Relaxed point defects in Sr6Nb2O11 (P1)

Each is one defect in a periodic cell, named by the atoms that it adds and removes. Nearby atoms may have rearranged, and its site needn't be the most stable one. Unless it was free, the lattice is the bulk crystal's, which may come from another functional.

Ir in place of one Sr atom (IrNb12O66Sr35, charge +1), loosely relaxed in r2SCAN:
114
Lattice="-0.0371 -10.2997 0.1003 -8.9412 5.1522 0.0105 3.2375 -2.0101 -19.0383" pbc="T T T"
O -0.762 -3.055 -17.789
O -1.013 -8.842 -17.696
O -3.747 -8.136 -17.712
O 2.257 -8.115 -17.713
O 2.007 -3.756 -17.716
O -3.943 -3.72 -17.664
O 0.072 -5.808 -17.573
O -5.835 -5.747 -17.416
O -2.882 -0.623 -17.424
Sr -2.559 -5.816 -17.318
Sr 0.401 -0.695 -17.329
Sr -5.482 -0.613 -17.244
Nb 0.466 -4.138 -16.573
Nb -5.564 -3.99 -16.51
Nb -2.533 1.079 -16.546
Sr 0.315 -7.494 -15.641
Sr -5.364 -7.342 -15.561
Sr -2.57 -2.547 -15.611
O -1.238 -4.691 -15.41
O 0.616 -2.511 -15.416
O 1.929 -9.637 -15.262
O -2.281 -7.423 -15.33
O 1.613 -5.216 -15.266
O -5.091 -2.437 -15.348
O -1.168 0.289 -15.31
O -4.12 0.799 -15.344
O -4.036 -5.139 -15.075
Ir -2.315 -5.791 -14.016
Sr 0.562 -0.659 -13.86
Sr -5.357 -0.551 -13.754
Sr 0.225 -4.178 -13.376
O -3.052 -1.412 -13.419
O -6.207 -6.819 -13.26
Sr -2.425 1.239 -13.32
O -0.481 -6.709 -13.243
Sr -5.346 -4.098 -13.228
O -2.222 -4.028 -12.746
O -3.197 -6.895 -12.376
O 1.02 -9.103 -12.29
O -4.582 1.192 -12.05
O -0.199 -2.228 -11.884
Nb -2.146 -2.065 -11.893
Nb -5.152 -7.191 -11.78
Nb 0.732 -7.211 -11.798
O -6.182 -2.019 -11.801
O 0.961 -5.287 -11.312
O -1.843 -0.221 -11.284
O -4.926 -5.362 -11.086
Sr -2.525 -5.254 -10.495
O -3.042 -2.699 -10.353
O -0.217 -7.685 -10.252
O -6.153 2.616 -10.34
Sr 0.396 -10.38 -10.21
Sr -5.696 -0.008 -10.224
Sr -5.453 -3.481 -9.682
Sr 0.489 -3.497 -9.715
Sr -2.56 -8.756 -9.637
O -3.121 -6.78 -8.393
O -1.014 -4.865 -8.295
O -0.099 -1.66 -8.321
O -3.981 0.265 -8.271
O -6.999 -4.828 -8.204
O -6.095 -1.666 -8.249
O -6.793 1.021 -8.066
O -0.886 -9.299 -8.035
O -3.846 -4.08 -8.022
Sr 0.351 -7.06 -7.808
Sr -5.609 -7.026 -7.817
Sr -2.581 -1.908 -7.844
Nb -2.598 -5.304 -7.102
Nb 0.379 -10.454 -6.968
Nb -5.555 -0.16 -7.007
Sr 0.406 -3.654 -6.225
Sr -5.564 -3.642 -6.194
Sr -2.587 -8.804 -6.126
O -1.398 -6.523 -5.952
O -7.338 3.782 -5.976
O -2.115 -3.727 -5.876
O -4.361 -1.374 -5.917
O -5.074 1.43 -5.857
O 0.821 -8.859 -5.81
O -4.09 -5.807 -5.842
O -7.058 -0.608 -5.782
O -1.097 -0.621 -5.844
Sr -2.533 -1.814 -4.354
Sr -5.542 -6.927 -4.308
Sr 0.428 -6.932 -4.326
Sr -2.427 -5.33 -3.824
O -5.941 -4.439 -3.781
O 0.069 -4.438 -3.797
Sr -5.406 -0.158 -3.758
O -2.904 0.686 -3.799
Sr 0.513 -10.473 -3.716
O -4.372 -2.206 -2.775
O -7.329 2.948 -2.806
O -1.387 -7.356 -2.737
O -3.94 -6.775 -2.258
O -0.934 -1.62 -2.261
Nb -2.944 -8.495 -2.176
Nb -5.917 -3.358 -2.232
Nb 0.063 -3.347 -2.248
O -6.908 -1.617 -2.224
O -1.711 -4.117 -1.729
O -4.667 1.059 -1.679
O -7.69 -4.11 -1.647
Sr -2.948 -2.204 -0.776
Sr -5.891 3.045 -0.805
Sr 0.059 -7.322 -0.749
O -4.966 -3.977 -0.716
O -7.947 1.274 -0.658
O -2.001 -8.997 -0.589
Sr -2.952 -5.512 -0.189
Sr 0.027 -0.325 -0.186
Sr -5.946 -0.309 -0.143

Ir in place of one Sr atom (IrNb12O66Sr35, charge +3, atomic moments summing to 1.8 μB), loosely relaxed in r2SCAN:
114
Lattice="-0.0371 -10.2997 0.1003 -8.9412 5.1522 0.0105 3.2375 -2.0101 -19.0383" pbc="T T T"
O 2.21 -8.091 -17.752
O -0.782 -3.109 -17.816
O -1.034 -8.846 -17.685
O 2.002 -3.726 -17.725
O -3.742 -8.153 -17.636
O -3.929 -3.713 -17.588
O 0.048 -5.828 -17.512
Sr -2.546 -5.821 -17.379
O -5.779 -5.736 -17.415
O -2.876 -0.687 -17.375
Sr 0.386 -0.736 -17.388
Sr -5.513 -0.605 -17.273
Nb 0.484 -4.137 -16.605
Nb -5.627 -3.946 -16.58
Nb -2.533 0.992 -16.572
Sr 0.318 -7.525 -15.638
Sr -5.337 -7.339 -15.555
Sr -2.573 -2.613 -15.633
O -1.261 -4.718 -15.367
O 0.466 -2.516 -15.437
O 1.975 -9.694 -15.271
O 1.668 -5.163 -15.284
O -5.124 -2.454 -15.347
O -1.13 0.434 -15.284
O -4.03 0.853 -15.255
O -2.26 -7.293 -15.247
O -3.958 -5.174 -14.919
Ir -2.309 -5.787 -14.012
Sr 0.555 -0.663 -13.885
Sr -5.313 -0.533 -13.742
Sr 0.332 -4.133 -13.404
O -3.028 -1.526 -13.412
O -6.254 3.32 -13.366
O -0.471 -6.695 -13.273
Sr -2.411 -9.004 -13.203
Sr -5.436 -4.051 -13.218
O -2.152 -4.292 -12.792
O -3.23 -6.831 -12.537
O 1.011 -9.082 -12.334
O -0.236 -2.249 -11.908
O -4.474 1.256 -11.923
Nb -5.222 -7.197 -11.764
Nb 0.75 -7.188 -11.804
O -6.167 -2.013 -11.805
Nb -2.115 -1.924 -11.825
O 0.987 -5.271 -11.353
O -1.824 -0.15 -11.269
O -4.929 -5.374 -11.139
Sr -2.537 -5.268 -10.401
O -3.001 -2.743 -10.395
O -6.279 2.674 -10.38
O -0.197 -7.665 -10.268
Sr 0.457 -10.349 -10.172
Sr -5.709 -0.002 -10.188
Sr -5.44 -3.487 -9.667
Sr 0.456 -3.513 -9.696
Sr -2.569 -8.736 -9.585
O -3.156 -6.761 -8.406
O -0.106 -1.636 -8.352
O -1.02 -4.889 -8.297
O -6.083 -1.663 -8.265
O -3.976 0.259 -8.27
O -6.984 -4.822 -8.201
O -6.79 1.019 -8.085
O -0.866 -9.28 -8.038
O -3.819 -4.068 -8.046
Sr 0.366 -7.054 -7.797
Sr -5.629 -7.027 -7.799
Sr -2.577 -1.9 -7.814
Nb -2.602 -5.302 -7.08
Nb 0.374 -10.449 -6.961
Nb -5.554 -0.161 -7.002
Sr 0.412 -3.66 -6.217
Sr -5.562 -3.639 -6.199
Sr -2.591 -8.804 -6.111
O -1.411 -6.527 -5.95
O -7.349 3.775 -5.982
O -4.104 -5.799 -5.851
O -2.118 -3.731 -5.874
O -4.365 -1.369 -5.914
O -1.107 -0.621 -5.855
O -5.085 1.432 -5.864
O 0.824 -8.866 -5.807
O -7.068 -0.612 -5.797
Sr -2.537 -1.814 -4.359
Sr -5.544 -6.927 -4.322
Sr 0.42 -6.937 -4.343
Sr -2.431 -5.331 -3.817
O -5.942 -4.445 -3.784
O 0.058 -4.449 -3.784
Sr -5.424 -0.149 -3.761
O -2.939 0.676 -3.79
Sr 0.516 -10.48 -3.723
O -1.401 -7.376 -2.754
O -4.384 -2.201 -2.786
O -7.326 2.932 -2.816
O -3.948 -6.79 -2.253
O -0.925 -1.624 -2.266
Nb -2.95 -8.509 -2.172
Nb -5.917 -3.358 -2.247
Nb 0.065 -3.352 -2.245
O -6.921 -1.624 -2.23
O -1.703 -4.117 -1.698
O -7.68 -4.117 -1.636
O -4.66 1.05 -1.626
Sr -5.896 3.047 -0.851
Sr 0.036 -7.328 -0.812
Sr -2.946 -2.172 -0.827
O -4.961 -3.964 -0.718
O -1.978 -9.022 -0.594
O -7.932 1.297 -0.638
Sr -2.999 -5.493 -0.211
Sr -5.974 -0.342 -0.171
Sr -8.896 4.827 -0.192

Ir in place of one Sr atom (IrNb12O66Sr35, charge -1), loosely relaxed in r2SCAN:
114
Lattice="-0.0371 -10.2997 0.1003 -8.9412 5.1522 0.0105 3.2375 -2.0101 -19.0383" pbc="T T T"
O -3.779 -8.1 -17.762
O 2.206 -8.081 -17.796
O -4.057 -3.804 -17.811
O 1.957 -3.724 -17.754
O -0.773 -2.947 -17.795
O -1.075 -8.886 -17.713
O 0.028 -5.745 -17.587
O 2.888 -10.899 -17.485
O -3.017 -0.622 -17.484
Sr -5.592 -0.631 -17.295
Sr 0.358 -0.644 -17.318
Sr -2.609 -5.798 -17.246
Nb -2.62 1.096 -16.561
Nb 0.358 -4.075 -16.535
Nb -5.596 -4.047 -16.529
Sr 0.285 -7.43 -15.657
Sr -5.623 2.909 -15.697
Sr -2.592 -2.323 -15.463
O 1.726 -9.528 -15.352
O -2.261 -7.549 -15.363
O -1.226 -4.547 -15.438
O -5.148 -2.408 -15.419
O 0.73 -2.442 -15.384
O -4.249 0.829 -15.408
O 1.555 -5.151 -15.288
O -4.363 -5.121 -15.312
O -1.369 0.071 -15.311
Sr 0.502 -0.575 -13.798
Sr -5.519 -0.526 -13.811
Sr -2.586 -5.735 -13.606
Sr -5.552 -4.012 -13.358
Sr -2.635 1.218 -13.358
Sr 0.269 -4.087 -13.302
O -3.253 -1.156 -13.287
O -0.237 -6.839 -13.218
O -6.105 -6.593 -13.219
O -2.129 -3.497 -12.978
O 1.245 -9.178 -12.163
O -4.976 1.288 -12.183
Nb -2.209 -1.891 -11.859
O -6.045 -2.053 -11.831
Nb 0.885 -7.258 -11.732
O -0.236 -2.222 -11.688
Nb -5.212 -7.125 -11.601
O -4.458 -5.138 -11.584
O -1.583 -0.008 -11.561
O -3.135 -7.258 -11.537
O 1.174 -5.319 -11.34
O -3.253 -2.115 -10.297
Sr -5.439 -0.202 -10.274
O -6.495 3.068 -10.346
Sr 0.544 -10.543 -10.206
O 0.092 -7.768 -10.113
Ir -3.502 -5.951 -9.935
Sr -5.334 -3.593 -9.852
Sr -2.289 -8.715 -9.724
Sr 0.41 -3.686 -9.725
O -3.719 -4.538 -8.362
O -2.867 -6.97 -8.2
O -5.895 -1.797 -8.232
O -0.036 -1.777 -8.221
O -3.873 0.278 -8.229
O -6.646 0.942 -8.216
O -6.92 -4.85 -8.134
O -0.8 -9.387 -7.978
O -0.726 -4.944 -7.946
Sr -2.546 -1.881 -7.856
Sr 0.514 -7.158 -7.758
Sr -5.534 -7.05 -7.834
Nb -5.485 -0.183 -7.054
Nb 0.451 -10.503 -6.957
Nb -2.402 -5.369 -7.027
Sr -2.562 -8.852 -6.174
Sr -5.485 -3.699 -6.225
Sr 0.513 -3.628 -6.22
O -2.216 -3.694 -5.945
O -4.302 -1.385 -5.92
O -5.082 1.404 -5.87
O -7.252 3.752 -5.943
O 0.908 -8.893 -5.767
O -1.417 -6.616 -5.828
O -4.044 -5.781 -5.828
O -1.026 -0.651 -5.784
O -7.033 -0.635 -5.841
Sr -5.484 -6.946 -4.307
Sr 0.444 -6.943 -4.304
Sr -2.517 -1.807 -4.333
Sr -2.481 -5.335 -3.767
O -5.867 -4.454 -3.759
O -0.015 -4.439 -3.844
Sr -5.406 -0.175 -3.782
O -2.936 0.689 -3.825
Sr 0.569 -10.497 -3.728
O -7.329 2.889 -2.86
O -4.369 -2.188 -2.765
O -1.424 -7.348 -2.745
Nb 0.032 -3.353 -2.278
O -6.925 -1.606 -2.26
O -0.923 -1.611 -2.273
Nb -2.977 -8.502 -2.19
O -3.967 -6.764 -2.222
Nb -5.923 -3.341 -2.226
O -7.704 -4.103 -1.691
O -1.753 -4.095 -1.74
O -4.714 1.053 -1.726
Sr -5.934 3.007 -0.797
Sr 0.012 -7.319 -0.733
O -5.008 -3.914 -0.681
Sr -2.953 -2.167 -0.728
O -7.986 1.249 -0.71
O -2.052 -9.058 -0.641
Sr -2.997 -5.49 -0.15
Sr -0.008 -0.314 -0.192
Sr -5.978 -0.314 -0.117

Ir in place of one Sr atom (IrNb12O66Sr35, atomic moments summing to 0.9 μB), loosely relaxed in r2SCAN:
114
Lattice="-0.0371 -10.2997 0.1003 -8.9412 5.1522 0.0105 3.2375 -2.0101 -19.0383" pbc="T T T"
O -1.073 -8.91 -17.75
O -3.777 -8.099 -17.766
O 2.206 -8.085 -17.783
O -4.04 -3.781 -17.794
O -0.771 -2.948 -17.782
O 1.968 -3.713 -17.74
O 0.036 -5.745 -17.573
O 2.908 -10.89 -17.509
O -3.027 -0.626 -17.489
Sr -2.596 -5.789 -17.268
Sr -5.589 -0.641 -17.309
Sr 0.373 -0.647 -17.333
Nb -2.603 1.097 -16.591
Nb -5.584 -4.054 -16.528
Nb 0.371 -4.074 -16.527
Sr -5.609 2.886 -15.76
Sr 0.329 -7.45 -15.668
Sr -2.582 -2.312 -15.544
O -2.21 -7.553 -15.405
O -1.227 -4.521 -15.418
O -5.137 -2.414 -15.412
O 0.756 -2.447 -15.386
O -4.216 0.84 -15.397
O 1.756 -9.547 -15.342
O 1.559 -5.16 -15.278
O -4.357 -5.142 -15.316
O -1.346 0.066 -15.343
Sr 0.507 -0.585 -13.822
Sr -5.486 -0.535 -13.829
Sr -2.564 -5.778 -13.695
Sr -5.504 -4.012 -13.351
Sr -2.567 1.196 -13.397
Sr 0.238 -4.118 -13.303
O -3.189 -1.19 -13.337
O -0.235 -6.869 -13.226
O -6.071 -6.645 -13.247
O -2.186 -3.6 -12.829
O 1.279 -9.192 -12.187
O -4.894 1.244 -12.154
Nb -2.204 -1.906 -11.866
O -6.025 -2.058 -11.841
Nb 0.903 -7.275 -11.749
Nb -5.217 -7.193 -11.664
O -0.22 -2.23 -11.72
O -1.559 -0.01 -11.573
O -3.14 -7.211 -11.541
O -4.538 -5.17 -11.452
O 1.183 -5.331 -11.351
O -6.428 3.041 -10.36
O -3.273 -2.05 -10.307
Sr -5.443 -0.222 -10.253
Sr 0.566 -10.548 -10.236
O 0.106 -7.79 -10.131
Ir -3.409 -5.865 -9.964
Sr -5.363 -3.541 -9.806
Sr -2.29 -8.759 -9.742
Sr 0.411 -3.696 -9.727
O -3.619 -4.454 -8.411
O -2.892 -6.894 -8.33
O -5.908 -1.776 -8.22
O -0.027 -1.76 -8.248
O -3.878 0.31 -8.229
O -6.653 0.961 -8.202
O -6.909 -4.843 -8.148
O -0.813 -9.369 -7.979
O -0.714 -4.943 -7.933
Sr -2.551 -1.856 -7.869
Sr 0.51 -7.152 -7.764
Sr -5.574 -7.049 -7.794
Nb 0.446 -10.494 -6.971
Nb -2.395 -5.315 -6.997
Nb -5.487 -0.166 -7.04
Sr -2.563 -8.876 -6.158
Sr -5.519 -3.668 -6.204
Sr 0.532 -3.612 -6.208
O -7.239 3.769 -5.965
O -1.448 -6.628 -5.864
O -4.073 -5.777 -5.913
O -2.216 -3.687 -5.928
O -4.288 -1.365 -5.927
O -5.086 1.421 -5.863
O 0.901 -8.884 -5.776
O -1.015 -0.661 -5.799
O -7.027 -0.629 -5.83
Sr -5.475 -6.929 -4.309
Sr 0.428 -6.934 -4.308
Sr -2.513 -1.787 -4.319
O -0.041 -4.445 -3.853
O -5.844 -4.449 -3.767
Sr -5.409 -0.164 -3.77
O -2.924 0.694 -3.826
Sr 0.581 -10.5 -3.737
Sr -2.491 -5.328 -3.733
O -7.324 2.87 -2.893
O -4.364 -2.178 -2.764
O -1.424 -7.335 -2.741
Nb 0.033 -3.356 -2.287
O -6.925 -1.607 -2.266
O -0.912 -1.611 -2.276
Nb -2.971 -8.5 -2.187
O -3.965 -6.76 -2.227
Nb -5.915 -3.336 -2.228
O -7.691 -4.108 -1.7
O -1.753 -4.09 -1.734
O -4.706 1.059 -1.726
Sr -5.935 3.009 -0.814
Sr 0.019 -7.324 -0.726
O -4.999 -3.9 -0.679
Sr -2.949 -2.161 -0.72
O -7.981 1.254 -0.719
O -2.043 -9.067 -0.646
Sr -0.001 -0.317 -0.21
Sr -2.993 -5.488 -0.147
Sr -5.971 -0.313 -0.129

Ir in place of one Sr atom (IrNb12O66Sr35, charge +2, atomic moments summing to 0.9 μB), loosely relaxed in r2SCAN:
114
Lattice="-0.0371 -10.2997 0.1003 -8.9412 5.1522 0.0105 3.2375 -2.0101 -19.0383" pbc="T T T"
O -0.783 -3.107 -17.825
O -1.029 -8.848 -17.704
O -3.743 -8.163 -17.674
O 2.215 -8.096 -17.737
O 1.985 -3.736 -17.724
O -3.953 -3.697 -17.629
O 0.02 -5.818 -17.51
Sr -2.561 -5.798 -17.364
O -5.787 -5.736 -17.408
O -2.852 -0.674 -17.378
Sr 0.382 -0.725 -17.354
Sr -5.485 -0.591 -17.238
Nb 0.479 -4.137 -16.587
Nb -2.524 1.015 -16.564
Nb -5.615 -3.946 -16.546
Sr 0.282 -7.514 -15.624
Sr -2.582 -2.636 -15.586
Sr -5.174 -7.272 -15.523
O -1.272 -4.757 -15.364
O 0.367 -2.536 -15.402
O -5.135 -2.421 -15.351
O 1.952 -9.673 -15.266
O -2.349 -7.332 -15.289
O 1.641 -5.165 -15.274
O -1.113 0.438 -15.291
O -4.057 0.81 -15.297
O -3.98 -5.085 -15.004
Ir -2.308 -5.789 -14.008
Sr 0.562 -0.67 -13.868
Sr -5.332 -0.526 -13.738
Sr 0.262 -4.172 -13.373
O -3.034 -1.431 -13.427
O -6.205 3.386 -13.377
Sr -2.381 1.251 -13.297
O -0.465 -6.74 -13.25
Sr -5.376 -4.064 -13.218
O -2.199 -4.091 -12.755
O -3.206 -6.824 -12.495
O 1.048 -9.116 -12.29
O -4.496 1.249 -11.956
O -0.2 -2.243 -11.89
Nb -2.131 -2.05 -11.887
Nb -5.203 -7.191 -11.764
Nb 0.751 -7.222 -11.792
O -6.162 -2.013 -11.805
O 0.972 -5.3 -11.319
O -1.829 -0.229 -11.285
O -4.914 -5.379 -11.11
Sr -2.528 -5.259 -10.44
O -3.022 -2.723 -10.368
O -6.255 2.657 -10.375
O -0.206 -7.702 -10.258
Sr 0.42 -10.402 -10.197
Sr -5.699 -0.018 -10.202
Sr -5.459 -3.496 -9.679
Sr 0.465 -3.52 -9.705
Sr -2.557 -8.772 -9.622
O -3.134 -6.792 -8.402
O -1.018 -4.892 -8.296
O -6.089 -1.677 -8.258
O -0.103 -1.673 -8.317
O -3.981 0.255 -8.273
O -6.992 -4.842 -8.204
O -6.787 1.011 -8.085
O -0.88 -9.309 -8.034
O -3.834 -4.096 -8.049
Sr 0.357 -7.072 -7.808
Sr -5.619 -7.038 -7.807
Sr -2.585 -1.916 -7.841
Nb -2.602 -5.318 -7.095
Nb 0.377 -10.461 -6.966
Nb -5.557 -0.169 -7.007
Sr -5.562 -3.651 -6.201
Sr 0.406 -3.659 -6.228
Sr -2.593 -8.817 -6.126
O -1.41 -6.537 -5.952
O -7.34 3.771 -5.977
O -4.102 -5.812 -5.853
O -2.123 -3.739 -5.882
O -4.365 -1.38 -5.921
O -5.083 1.423 -5.866
O 0.828 -8.867 -5.815
O -7.069 -0.612 -5.794
O -1.097 -0.623 -5.838
Sr -2.538 -1.819 -4.366
Sr -5.542 -6.934 -4.319
Sr 0.421 -6.941 -4.341
Sr -2.43 -5.335 -3.822
O -5.942 -4.447 -3.784
O 0.056 -4.447 -3.788
Sr -5.422 -0.152 -3.762
O -2.932 0.679 -3.793
Sr 0.515 -10.48 -3.721
O -4.384 -2.201 -2.791
O -7.329 2.932 -2.821
O -1.394 -7.374 -2.747
O -3.941 -6.781 -2.254
O -0.927 -1.62 -2.266
Nb -2.949 -8.504 -2.172
Nb -5.921 -3.357 -2.246
Nb 0.061 -3.348 -2.244
O -6.922 -1.622 -2.231
O -1.714 -4.111 -1.717
O -4.671 1.059 -1.655
O -7.683 -4.119 -1.637
Sr 0.044 -7.329 -0.781
Sr -2.952 -2.171 -0.817
Sr -5.896 3.056 -0.841
O -4.962 -3.963 -0.723
O -1.995 -9.017 -0.587
O -7.943 1.302 -0.638
Sr -2.984 -5.486 -0.197
Sr -5.965 -0.325 -0.157
Sr -8.905 4.829 -0.171

Ir in place of one Sr atom (IrNb12O66Sr35, charge +3, atomic moments summing to 1.8 μB), loosely relaxed in HSE06:
114
Lattice="-0.0371 -10.2997 0.1003 -8.9412 5.1522 0.0105 3.2375 -2.0101 -19.0383" pbc="T T T"
O -3.956 -3.701 -17.757
O 1.996 -3.719 -17.77
O -0.99 -8.874 -17.694
O -3.733 -8.084 -17.718
O 2.256 -8.072 -17.749
O -0.737 -2.927 -17.671
O -5.888 -5.672 -17.503
O -2.967 -0.522 -17.529
O -0.005 -5.664 -17.432
Sr -2.581 -5.774 -17.307
Sr -5.517 -0.601 -17.317
Sr 0.509 -0.601 -17.349
Nb -2.508 1.147 -16.587
Nb -5.491 -3.987 -16.516
Nb 0.502 -3.993 -16.485
Sr -5.402 2.951 -15.756
Sr 0.463 -7.413 -15.674
Sr -2.494 -2.281 -15.732
O -5.068 -2.343 -15.452
O 1.033 -2.334 -15.469
O -2.132 -7.44 -15.432
O 1.904 -9.505 -15.29
O 1.742 -5.1 -15.253
O -1.301 0.092 -15.299
O -4.015 0.892 -15.263
O -4.22 -5.043 -15.249
O -0.941 -4.193 -15.06
Sr 0.587 -0.512 -13.89
Sr -5.212 -0.577 -13.816
Sr -2.259 -5.595 -13.731
Sr -2.355 -8.858 -13.33
Sr -5.389 -3.974 -13.31
Sr 0.848 -3.831 -13.321
O -3.133 -2.109 -13.261
O -0.252 -7.22 -13.249
O -6.018 -6.938 -13.149
O 1.423 -9.284 -12.111
O -6.026 -2.028 -11.85
O -4.475 1.256 -11.926
Nb 0.922 -7.358 -11.782
O -0.302 -2.317 -11.743
Nb -2.209 -1.902 -11.677
O -1.649 -0.071 -11.658
Nb -5.109 -7.235 -11.576
O -2.932 -6.926 -11.521
O 1.085 -5.4 -11.427
O -4.69 -5.276 -11.192
O -2.199 -4.12 -11.197
O -6.391 2.758 -10.405
Sr 0.545 -10.585 -10.253
O 0.13 -7.925 -10.192
O -3.382 -1.729 -10.233
Sr -5.597 -0.13 -10.214
Ir -3 -5.431 -10.113
Sr -2.438 -8.736 -9.789
Sr 0.146 -3.864 -9.782
Sr -5.477 -3.476 -9.776
O -3.75 -6.751 -8.966
O -1.416 -5.613 -8.805
O -3.414 -4.133 -8.607
O -0.052 -1.829 -8.259
O -7.051 -4.843 -8.174
O -5.986 -1.8 -8.16
O -4.103 0.448 -8.178
O -6.995 0.778 -8.105
O -0.995 -9.462 -8.021
Sr -5.84 3.101 -7.951
Sr 0.402 -7.236 -7.87
Sr -2.632 -1.763 -7.867
Nb -2.621 -5.323 -7.102
Nb 0.318 -10.533 -6.999
Nb -5.614 -0.196 -7.003
O -1.528 -6.622 -6.206
O -4.252 -5.745 -6.247
Sr -5.76 -3.598 -6.209
Sr -2.632 1.322 -6.213
O -2.104 -3.81 -6.135
Sr 0.575 -3.584 -6.065
O -7.344 3.816 -5.959
O -4.339 -1.342 -5.944
O 0.724 -8.903 -5.834
O -1.116 -0.722 -5.842
O -5.276 1.433 -5.85
O -7.073 -0.683 -5.742
Sr -5.515 -6.873 -4.35
Sr 0.343 -6.948 -4.343
Sr -2.577 -1.799 -4.314
O -5.811 -4.407 -3.812
O -0.15 -4.447 -3.846
O -2.944 0.699 -3.818
Sr 0.527 -10.497 -3.741
Sr -5.461 -0.14 -3.732
Sr -2.51 -5.28 -3.614
O -7.344 2.821 -2.992
O -1.463 -7.309 -2.792
O -4.375 -2.15 -2.747
Nb -5.917 -3.323 -2.251
Nb 0.019 -3.336 -2.297
O -6.944 -1.629 -2.301
O -0.903 -1.609 -2.293
Nb -2.984 -8.481 -2.193
O -3.971 -6.747 -2.249
O -7.666 -4.124 -1.736
O -1.756 -4.063 -1.702
O -4.689 1.094 -1.718
O -7.972 1.295 -0.758
Sr -5.93 3.036 -0.835
O -2.021 -9.026 -0.679
Sr 0.033 -7.31 -0.743
O -5.001 -3.872 -0.704
Sr -2.952 -2.123 -0.706
Sr 0.03 -0.285 -0.202
Sr -2.984 -5.413 -0.077
Sr -5.944 -0.266 -0.147

Ir in place of one Sr atom (IrNb12O66Sr35, charge +2, atomic moments summing to 0.9 μB), loosely relaxed in HSE06:
114
Lattice="-0.0371 -10.2997 0.1003 -8.9412 5.1522 0.0105 3.2375 -2.0101 -19.0383" pbc="T T T"
O 2.238 -8.092 -17.776
O 1.956 -3.77 -17.792
O -3.992 -3.725 -17.763
O -1.03 -8.883 -17.693
O -3.751 -8.09 -17.697
O -0.755 -2.954 -17.707
O -5.927 -5.717 -17.512
O -2.989 -0.549 -17.547
O -0.026 -5.729 -17.438
Sr -2.584 -5.774 -17.253
Sr -5.551 -0.64 -17.307
Sr 0.466 -0.619 -17.346
Nb -2.54 1.116 -16.568
Nb -5.544 -4.032 -16.53
Nb 0.453 -4.043 -16.505
Sr -2.561 -2.298 -15.735
Sr -5.454 2.903 -15.741
Sr 0.405 -7.445 -15.626
O 0.977 -2.431 -15.458
O 1.825 -9.574 -15.36
O -5.131 -2.401 -15.42
O -2.18 -7.525 -15.348
O -4.287 -5.083 -15.279
O 1.664 -5.142 -15.26
O -1.319 0.046 -15.325
O -4.08 0.806 -15.302
O -1.102 -4.299 -15.177
Sr 0.551 -0.674 -13.896
Sr -5.303 -0.59 -13.809
Sr -2.424 -5.661 -13.692
Sr -2.369 1.236 -13.365
Sr -5.535 -4.05 -13.341
Sr 0.515 -4.131 -13.295
O -3.035 -1.761 -13.294
O -0.193 -6.823 -13.214
O -5.964 -6.727 -13.177
O 1.194 -9.198 -12.309
O -4.559 1.31 -12.056
Nb 0.937 -7.299 -11.765
O -0.228 -2.218 -11.849
O -6.027 -2.107 -11.843
Nb -2.193 -1.936 -11.658
Nb -5.081 -7.151 -11.61
O -2.931 -6.958 -11.448
O -2.083 -4.052 -11.376
O -1.668 -0.07 -11.411
O 1.229 -5.362 -11.324
O -4.597 -5.196 -11.289
O -6.305 2.917 -10.377
Sr 0.568 -10.541 -10.284
O -3.439 -1.798 -10.259
O 0.2 -7.908 -10.164
Sr -5.479 -0.13 -10.234
Ir -2.9 -5.386 -10.122
Sr 0.166 -3.819 -9.805
Sr -5.353 -3.48 -9.757
Sr -2.348 -8.59 -9.672
O -1.287 -5.597 -8.788
O -3.597 -6.632 -8.712
O -3.26 -4.065 -8.656
O -0.041 -1.775 -8.289
O -5.911 -1.786 -8.153
O -4.045 0.47 -8.169
O -6.996 -4.827 -8.136
O -6.931 0.816 -8.116
O -0.927 -9.38 -7.945
Sr -2.603 -1.759 -7.884
Sr -5.763 3.143 -7.929
Sr 0.482 -7.186 -7.848
Nb -2.608 -5.39 -7.165
Nb 0.364 -10.51 -6.993
Nb -5.573 -0.167 -7.011
O -1.48 -6.588 -6.163
O -4.213 -5.739 -6.171
O -2.127 -3.813 -6.178
Sr -5.697 -3.589 -6.172
Sr -2.591 1.328 -6.176
Sr 0.522 -3.596 -6.13
O -4.319 -1.328 -5.927
O -7.348 3.778 -5.948
O 0.794 -8.91 -5.785
O -7.057 -0.667 -5.77
O -1.086 -0.716 -5.834
O -5.208 1.428 -5.827
Sr 0.372 -6.937 -4.351
Sr -2.554 -1.846 -4.351
Sr -5.535 -6.895 -4.335
O -0.134 -4.431 -3.868
O -5.825 -4.445 -3.784
O -2.927 0.655 -3.8
Sr 0.52 -10.504 -3.733
Sr -2.5 -5.32 -3.7
Sr -5.424 -0.167 -3.749
O -7.354 2.832 -2.934
O -1.458 -7.347 -2.83
O -4.375 -2.195 -2.778
O -3.968 -6.768 -2.254
Nb 0.004 -3.353 -2.296
O -6.937 -1.638 -2.302
O -0.924 -1.629 -2.285
Nb -2.983 -8.498 -2.199
Nb -5.924 -3.342 -2.242
O -7.68 -4.129 -1.723
O -1.778 -4.095 -1.745
O -4.689 1.068 -1.719
Sr 0.022 -7.321 -0.754
O -8.008 1.243 -0.756
Sr -5.94 2.997 -0.811
O -2.025 -9.017 -0.675
O -5.016 -3.863 -0.686
Sr -2.964 -2.15 -0.732
Sr -5.963 -0.301 -0.155
Sr 0.019 -0.313 -0.197
Sr -3.003 -5.438 -0.091
